Relaxed surfaces of Th3N14La5Ti4 (P4mm)

Miller indices refer to the conventional cell with roughly a = 3.9 Å, c = 25.1 Å. A slab's termination, or an adsorbate's site, needn't be the most stable one. Unless it was free, the lattice is the bulk crystal's, which may come from another functional.

A (001) slab (5 La, 14 N, 3 Th and 4 Ti atoms), relaxed in r2SCAN with the first 18 atoms held:
26
Lattice="3.9437 0 0 0 3.9437 0 0 0 38.1332" pbc="T T F"
Ti 0 0 12.097
N 1.972 0 12.482
N 0 1.972 12.482
Th 1.972 1.972 14.078
N 1.972 0 15.64
N 0 1.972 15.64
Ti 0 0 16.058
La 1.972 1.972 17.664
N 0 0 17.967
N 1.972 1.972 20.162
La 0 0 20.414
Ti 1.972 1.972 22.067
N 1.972 0 22.499
N 0 1.972 22.499
Th 0 0 23.997
N 1.972 0 25.702
N 0 1.972 25.702
Ti 1.972 1.972 25.996
La 0.171 0 7.852
N 1.627 1.972 8.042
N 0.007 0 10.186
La 1.952 1.972 10.445
Th 0 0 27.617
N 1.974 1.972 27.948
N 3.925 0 29.887
La 1.99 1.972 30.206

A (101) slab (15 La, 42 N, 9 Th and 12 Ti atoms), relaxed in r2SCAN with the first 30 atoms held:
78
Lattice="3.9437 0 0 0 25.3151 0 0 0 27.2149" pbc="T T F"
Ti 0 12.301 11.544
N 1.972 12.681 11.604
N 0 0.732 11.716
Ti 1.972 1.022 11.761
N 1.972 2.912 12.059
N 1.972 15.801 12.096
Ti 0 16.214 12.161
La 1.972 5.287 12.434
N 0 18.099 12.458
N 1.972 7.769 12.825
La 0 20.516 12.839
La 1.972 10.392 13.239
N 1.972 22.576 13.164
Th 0 24.055 13.398
N 0 12.374 13.552
N 1.972 0.425 13.663
Th 1.972 13.951 13.8
Th 0 2.347 13.966
N 0 15.493 14.044
N 0 4.654 14.33
La 1.972 17.493 14.359
N 1.972 19.96 14.748
La 0 7.467 14.774
Ti 1.972 21.842 15.045
N 0 9.79 15.14
N 0 22.268 15.112
Ti 0 11.686 15.439
N 1.972 12.067 15.499
N 0 0.118 15.611
Ti 1.972 0.408 15.657
N 0 1.32 7.805
Ti 1.972 1.738 7.987
N 1.972 16.36 8.17
Ti 0 16.869 8.373
N 1.972 3.501 8.7
La 1.972 6.011 8.781
N 0 18.681 8.963
La 0 21.034 9.119
N 1.972 23.138 9.156
N 1.972 8.314 9.511
Th 0 24.705 9.465
La 1.972 10.837 9.552
N 0 12.86 9.575
N 1.972 0.919 9.712
Th 1.972 14.535 9.847
Th 0 3.033 10.032
N 0 16.023 10.104
N 0 5.449 10.238
La 1.972 18.117 10.449
N 1.972 20.617 10.774
La 0 8.041 11.004
Ti 1.972 22.515 11.078
N 0 22.9 11.179
N 0 10.425 11.253
N 1.972 2.316 15.722
N 1.972 15.169 16.042
Ti 0 15.538 16.109
La 1.972 4.641 16.266
N 0 17.436 16.4
La 0 19.852 16.732
N 1.972 7.149 16.998
N 1.972 22.07 17.117
La 1.972 9.752 17.165
Th 0 23.395 17.32
N 0 11.822 17.507
N 1.972 0.26 17.746
Th 0 1.779 17.662
N 0 3.998 17.686
Th 1.972 13.301 17.75
N 0 14.983 18.065
La 1.972 16.915 18.096
N 1.972 19.371 18.229
La 0 6.913 18.438
N 0 9.202 18.643
Ti 1.972 21.142 18.833
N 0 21.679 19.008
Ti 0 11.008 19.246
N 1.972 11.498 19.445

A (111) slab (20 La, 56 N, 12 Th and 16 Ti atoms), relaxed in r2SCAN with the first 41 atoms held:
104
Lattice="5.5772 0 0 2.7886 25.161 0 0 0 27.0757" pbc="T T F"
N 2.789 8.125 11.46
La 5.577 8.13 11.461
N 5.577 10.468 11.722
N 4.183 22.868 11.702
N 6.972 22.868 11.702
La 2.789 10.764 11.755
Ti 5.577 12.376 11.934
N 1.394 0.891 12.057
N 4.183 0.891 12.057
Th 2.789 14.345 12.154
Ti 5.577 16.313 12.373
La 2.789 17.909 12.551
N 5.577 18.21 12.585
N 2.789 20.391 12.828
La 5.577 20.642 12.856
Ti 2.789 22.285 13.039
Th 5.577 24.203 13.253
N 4.183 12.604 13.363
N 6.972 12.604 13.363
Ti 5.577 1.029 13.475
Th 2.789 2.67 13.658
N 5.577 2.93 13.687
N 4.183 15.743 13.713
N 6.972 15.743 13.713
N 2.789 4.992 13.917
La 5.577 5.319 13.953
La 2.789 7.821 14.232
N 5.577 7.816 14.232
N 2.789 10.159 14.493
La 5.577 10.455 14.526
N 4.183 22.559 14.473
N 6.972 22.559 14.473
Ti 2.789 12.067 14.706
N 1.394 0.582 14.828
N 4.183 0.582 14.828
Th 5.577 14.036 14.925
Ti 2.789 16.004 15.145
La 5.577 17.6 15.323
N 2.789 17.901 15.357
N 5.577 20.082 15.6
La 2.789 20.332 15.628
N 5.952 3.686 7.836
Ti 5.577 1.872 7.985
N 6.398 12.804 8.135
Th 2.669 3.496 8.512
La 5.421 5.942 8.665
N 3.094 14.787 8.727
N 2.978 5.746 8.854
La 2.642 8.407 8.949
La 5.447 10.897 9.041
N 1.331 1.458 9.102
N 5.839 8.289 9.078
Ti 2.459 12.782 9.078
N 4.22 1.853 9.221
N 2.819 10.79 9.183
N 3.611 22.719 9.167
Th 5.43 14.476 9.339
Ti 2.789 16.418 9.69
N 2.986 18.374 9.689
La 5.461 18.362 9.907
N 5.87 24.484 9.91
La 2.669 20.815 10.135
Ti 5.24 22.627 10.157
N 5.621 20.612 10.305
Th 8.268 24.417 10.417
Ti 2.796 1.011 10.545
N 4.299 12.887 10.511
N 1.468 12.993 10.718
N 6.884 16.112 10.831
N 2.468 3.315 10.914
N 4.188 16.124 10.95
Th 5.655 2.901 11.006
N 5.468 5.315 11.124
La 2.816 5.623 11.346
Ti 5.578 22.034 15.745
N 4.271 12.296 16.018
N 3.054 2.737 16.133
Th 2.787 24.041 16.083
Ti 2.779 0.818 16.276
Th 5.47 2.366 16.337
N 5.761 4.65 16.397
N 1.475 12.246 16.413
N 6.906 15.485 16.366
La 2.657 5.013 16.523
N 3.051 7.492 16.625
La 5.435 7.475 16.744
N 4.115 15.421 16.761
N 5.462 9.786 16.98
La 2.777 10.008 17.239
Ti 5.337 11.634 17.428
N 4.236 22.308 17.423
N 6.927 22.285 17.436
N 1.412 0.21 17.549
N 4.145 0.184 17.531
Th 2.794 13.679 17.746
Ti 5.823 15.789 17.88
N 5.729 17.704 17.871
La 2.811 17.349 18.084
N 2.815 19.843 18.194
La 5.608 19.996 18.193
Ti 2.804 21.683 18.45
N 3.879 11.768 18.585
Th 5.565 24.033 18.61
N 7.237 15.323 18.99

A (103) slab (15 La, 42 N, 9 Th and 12 Ti atoms), relaxed in r2SCAN with the first 32 atoms held:
78
Lattice="3.9437 0 0 0 27.6636 0 0 0 26.952" pbc="T T F"
N 0 3.697 11.434
N 0 26.647 11.385
La 1.972 17.694 11.512
Ti 1.972 26.913 11.511
N 1.972 22.908 11.797
La 1.972 9.509 12.002
N 1.972 0.978 12.329
N 1.972 15.021 12.429
Th 0 24.262 12.438
Ti 0 15.399 12.608
N 1.972 19.952 12.58
La 0 6.27 12.651
N 0 11.324 12.861
N 1.972 25.803 13.167
La 1.972 3.151 13.357
N 0 17.125 13.424
Ti 1.972 21.674 13.395
Th 1.972 12.766 13.543
N 0 22.064 13.58
N 0 8.396 13.657
Th 0 27.562 13.999
N 0 14.178 14.211
N 1.972 5.423 14.431
Ti 0 10.132 14.478
La 0 19.336 14.47
N 1.972 10.48 14.643
N 0 24.96 14.95
N 0 2.01 14.999
La 1.972 16.008 15.077
Ti 1.972 25.226 15.075
N 1.972 21.221 15.362
La 1.972 7.823 15.567
N 0 0.577 7.764
Ti 1.972 0.92 8.037
La 1.972 19.503 8.156
N 1.972 24.731 8.345
N 1.972 16.929 8.5
Th 0 25.833 8.79
Ti 0 17.015 8.996
N 1.972 2.421 9.203
N 1.972 21.42 9.285
La 0 7.916 9.376
N 0 13.256 9.533
N 0 18.881 9.468
Ti 1.972 23.337 9.649
N 1.972 27.451 9.577
La 1.972 4.579 9.996
Th 1.972 14.256 9.967
N 0 23.746 10.075
Th 0 1.488 10.388
N 0 9.829 10.373
N 0 16.145 10.632
N 1.972 7.103 10.736
Ti 0 11.752 10.782
La 0 21.14 10.858
N 1.972 12.17 11.131
N 1.972 26.977 15.79
N 1.972 13.367 15.953
Th 0 22.651 15.959
La 0 4.454 16.078
Ti 0 13.787 16.305
N 1.972 18.338 16.381
N 0 9.384 16.451
N 0 15.719 16.691
Ti 1.972 20.168 16.949
N 1.972 24.221 16.896
La 1.972 1.442 17.14
Th 1.972 11.261 17.111
N 0 20.398 17.338
Th 0 25.905 17.367
N 1.972 4.057 17.474
N 0 6.621 17.502
N 0 12.27 17.544
La 0 17.631 17.788
N 0 0.249 17.969
Ti 0 8.462 18.069
N 1.972 8.528 18.546
La 1.972 5.872 18.763

A (102) slab (15 La, 42 N, 9 Th and 12 Ti atoms), relaxed in r2SCAN with the first 32 atoms held:
78
Lattice="3.9437 0 0 0 26.2204 0 0 0 27.4769" pbc="T T F"
N 1.972 14.662 11.581
Ti 1.972 21.384 11.634
Ti 0 15.061 11.707
N 0 21.796 11.764
La 1.972 9.143 11.908
N 0 3.307 12.135
N 0 16.881 12.281
N 0 11.057 12.512
N 0 24.851 12.727
Ti 1.972 25.131 12.816
La 0 6.022 12.991
Th 1.972 12.579 12.992
La 0 19.214 13.017
N 1.972 0.735 13.391
N 0 14.069 13.462
N 1.972 21.203 13.644
N 0 8.265 13.699
La 1.972 3.028 14.114
La 1.972 15.999 14.07
Th 0 22.632 14.095
Ti 0 10.096 14.276
N 1.972 10.464 14.392
N 1.972 24.258 14.608
N 1.972 18.381 14.822
N 1.972 5.424 14.87
Th 0 26.113 15.193
N 1.972 13.476 15.342
Ti 1.972 20.198 15.395
Ti 0 13.874 15.468
N 0 20.61 15.525
La 1.972 7.957 15.669
N 0 2.121 15.896
N 1.972 15.848 7.789
Ti 0 16.295 8.054
N 0 12.471 8.945
N 0 18.04 8.883
N 0 25.894 8.937
Ti 1.972 0.068 9.173
Th 1.972 13.682 9.192
La 0 20.227 9.401
La 0 7.203 9.516
N 0 15.342 9.712
N 1.972 22.329 9.801
N 1.972 1.692 10.146
N 0 9.175 10.246
Ti 0 11.218 10.337
La 1.972 17.149 10.285
Th 0 23.758 10.283
La 1.972 4.019 10.558
N 1.972 11.616 10.732
N 1.972 25.264 10.788
N 1.972 6.504 11.018
N 1.972 19.59 11.065
Th 0 1.024 11.435
N 0 15.658 16.128
N 0 9.81 16.384
N 0 23.578 16.516
La 0 4.693 16.637
Ti 1.972 23.924 16.573
Th 1.972 11.448 16.724
La 0 18.017 16.769
N 1.972 25.771 16.964
N 0 12.894 17.305
N 1.972 20.078 17.473
N 0 7.102 17.713
La 1.972 14.929 17.676
Th 0 21.394 17.9
La 1.972 1.811 18.083
N 1.972 4.529 18.077
Ti 0 8.996 18.071
N 1.972 17.265 18.181
N 1.972 9.223 18.469
N 1.972 23.277 18.568
Th 0 24.873 18.77
N 0 0.752 19.045
Ti 1.972 18.929 19.046
La 1.972 6.481 19.092
N 0 19.418 19.306

A (115) slab (25 La, 70 N, 15 Th and 20 Ti atoms), relaxed in r2SCAN with the first 50 atoms held:
130
Lattice="5.5772 0 0 2.7886 28.6306 0 0 0 28.3557" pbc="T T F"
N 5.577 2.486 12.198
N 1.394 11.077 12.199
N 4.183 11.077 12.199
N 4.183 22.542 12.206
N 6.972 22.542 12.206
N 2.789 8.385 12.294
N 5.577 19.821 12.285
La 2.789 2.773 12.358
La 5.577 8.645 12.439
La 2.789 20.041 12.408
Ti 5.577 14.879 12.723
Ti 2.789 26.275 12.691
Ti 2.789 10.061 13.229
Ti 5.577 21.485 13.213
La 2.789 16.282 13.505
Th 5.577 27.718 13.496
N 2.789 4.968 13.582
La 5.577 4.972 13.584
N 2.789 27.946 13.623
N 1.394 13.835 13.737
N 4.183 13.835 13.737
N 5.577 16.547 13.652
N 4.183 25.339 13.766
N 6.972 25.339 13.766
Th 5.577 11.792 14.194
Th 2.789 23.171 14.153
N 2.789 1.128 14.633
N 1.394 9.719 14.634
N 4.183 9.719 14.634
N 4.183 21.183 14.641
N 6.972 21.183 14.641
N 5.577 7.026 14.73
N 2.789 18.463 14.721
La 5.577 1.415 14.794
La 5.577 18.683 14.844
La 2.789 7.287 14.875
Ti 5.577 24.917 15.127
Ti 2.789 13.521 15.158
Ti 2.789 20.127 15.649
Ti 5.577 8.703 15.665
La 5.577 14.924 15.94
Th 2.789 26.36 15.931
La 2.789 3.614 16.02
N 5.577 3.61 16.017
N 2.789 15.189 16.088
N 5.577 26.588 16.058
N 1.394 12.477 16.172
N 4.183 12.477 16.172
N 4.183 23.981 16.201
N 6.972 23.981 16.201
Ti 5.577 0.237 7.955
Ti 5.577 17.529 7.996
N 4.214 28.026 8.74
N 6.94 28.026 8.74
N 4.161 16.666 8.757
N 6.993 16.666 8.757
La 2.789 18.985 8.83
N 5.577 19.217 8.846
Th 2.789 1.681 8.869
La 5.577 7.672 8.912
N 5.577 1.802 8.993
N 2.789 7.787 9.185
Th 5.577 14.362 9.415
Th 2.789 25.682 9.373
N 1.323 12.594 9.89
N 4.255 12.594 9.89
N 4.131 23.983 9.863
N 7.023 23.983 9.863
N 2.789 3.546 10.019
N 5.577 9.575 9.982
La 2.789 9.973 10.021
N 2.789 21.012 10.012
La 5.577 21.43 9.976
La 5.577 3.931 10.128
Ti 2.789 16.218 10.228
Ti 5.577 27.529 10.167
Ti 5.577 11.432 10.662
Ti 2.789 22.823 10.703
N 5.577 6.272 10.941
La 2.789 6.359 10.991
Th 5.577 0.365 11.108
N 2.789 0.609 11.061
La 5.577 17.643 11.107
N 2.789 17.895 11.129
N 4.213 15.252 11.231
N 6.942 15.252 11.231
N 4.147 26.694 11.24
N 7.008 26.694 11.24
Th 2.789 13.078 11.663
Th 5.577 24.473 11.661
Th 2.789 10.485 16.701
Th 5.577 21.841 16.675
N 4.159 19.802 17.148
N 6.996 19.802 17.148
N 1.36 8.344 17.162
N 4.217 8.344 17.162
N 5.577 17.124 17.249
La 2.789 17.327 17.246
N 2.789 5.72 17.279
La 5.577 6.012 17.286
N 2.789 28.421 17.316
La 2.789 0.029 17.353
Ti 5.577 12.172 17.695
Ti 2.789 23.542 17.702
La 5.577 2.465 18.194
N 2.789 2.567 18.159
Ti 2.789 7.397 18.183
Ti 5.577 18.785 18.161
Th 5.577 24.937 18.248
N 2.789 25.446 18.275
La 2.789 13.53 18.372
N 5.577 13.996 18.388
N 1.338 11.021 18.502
N 4.24 11.021 18.502
N 4.142 22.474 18.497
N 7.012 22.474 18.497
Th 2.789 20.617 18.949
Th 5.577 9.274 18.983
N 5.577 26.981 19.129
N 5.577 4.444 19.444
La 2.789 27.3 19.421
La 2.789 4.59 19.525
N 2.789 15.834 19.492
La 5.577 15.993 19.536
N 1.415 6.944 19.633
N 4.162 6.944 19.633
N 4.193 18.409 19.608
N 6.961 18.409 19.608
Ti 5.577 6.089 20.398
Ti 2.789 17.505 20.357

A (104) slab (20 La, 56 N, 12 Th and 16 Ti atoms), relaxed in r2SCAN with the first 52 atoms held:
104
Lattice="3.9437 0 0 0 29.5659 0 0 0 30.7984" pbc="T T F"
Ti 0 14.408 12.213
N 1.972 21.96 12.314
N 0 7.33 12.41
N 0 25.721 12.355
Ti 1.972 25.97 12.512
N 1.972 18.931 12.735
N 1.972 4.285 12.821
Th 1.972 11.682 12.824
N 0 0.829 12.972
Th 0 23.227 13.113
N 0 16.023 13.231
Ti 0 8.954 13.435
N 1.972 27.588 13.533
N 1.972 9.28 13.64
N 0 13.003 13.657
Ti 1.972 20.543 13.751
N 0 20.908 13.981
N 1.972 24.669 14.023
La 1.972 6.53 14.237
La 0 3.237 14.491
La 0 18.092 14.537
La 1.972 14.715 14.737
La 1.972 0.055 14.815
Th 0 26.315 15.061
N 0 8.228 15.308
N 1.972 11.951 15.325
Ti 0 12.304 15.548
N 1.972 19.856 15.649
N 0 5.226 15.746
N 0 23.617 15.691
Ti 1.972 23.866 15.847
N 1.972 16.827 16.07
N 1.972 2.181 16.156
Th 1.972 9.578 16.16
N 0 28.291 16.307
Th 0 21.123 16.449
N 0 13.919 16.567
Ti 0 6.85 16.77
N 1.972 25.484 16.868
N 1.972 7.176 16.976
N 0 10.899 16.993
Ti 1.972 18.439 17.087
N 0 18.804 17.317
N 1.972 22.565 17.358
La 1.972 4.426 17.573
La 0 1.133 17.826
La 0 15.988 17.872
La 1.972 12.611 18.073
La 1.972 27.517 18.151
Th 0 24.211 18.396
N 0 6.124 18.644
N 1.972 9.847 18.661
La 0 7.26 8.304
N 1.972 16.445 8.307
La 1.972 19.038 8.29
Ti 0 16.468 8.819
N 0 12.666 8.868
N 0 27.759 8.951
N 1.972 24.195 9.102
N 0 9.191 9.333
Ti 1.972 28.06 9.266
Th 1.972 13.617 9.419
N 0 18.262 9.51
N 1.972 6.572 9.56
N 1.972 20.801 9.643
Th 0 25.222 9.678
Ti 0 11.046 9.956
Ti 1.972 22.65 10.242
N 0 15.413 10.338
N 1.972 11.428 10.367
N 1.972 29.415 10.603
N 0 23.016 10.705
N 1.972 26.756 10.665
La 1.972 8.738 10.925
La 0 20.319 11.18
La 0 5.364 11.27
La 1.972 16.82 11.404
La 1.972 1.879 11.678
Th 0 28.325 11.662
N 1.972 14.11 11.889
N 0 10.386 12.021
N 1.972 0.608 19.108
Ti 0 10.258 19.053
N 1.972 17.713 19.064
N 0 21.422 19.067
Ti 1.972 21.727 19.14
N 0 3.177 19.311
N 0 26.205 19.366
Th 1.972 7.71 19.573
N 0 12.136 19.65
N 1.972 14.748 19.673
Th 0 19.059 19.787
Ti 0 4.934 20.098
N 1.972 23.432 20.062
N 0 8.68 20.178
Ti 1.972 16.473 20.496
La 1.972 2.28 20.592
N 1.972 4.93 20.585
N 0 16.674 20.909
N 1.972 20.625 20.947
La 0 13.864 20.979
La 1.972 25.384 21.416
Th 0 22.191 21.491
N 0 24.247 22.173
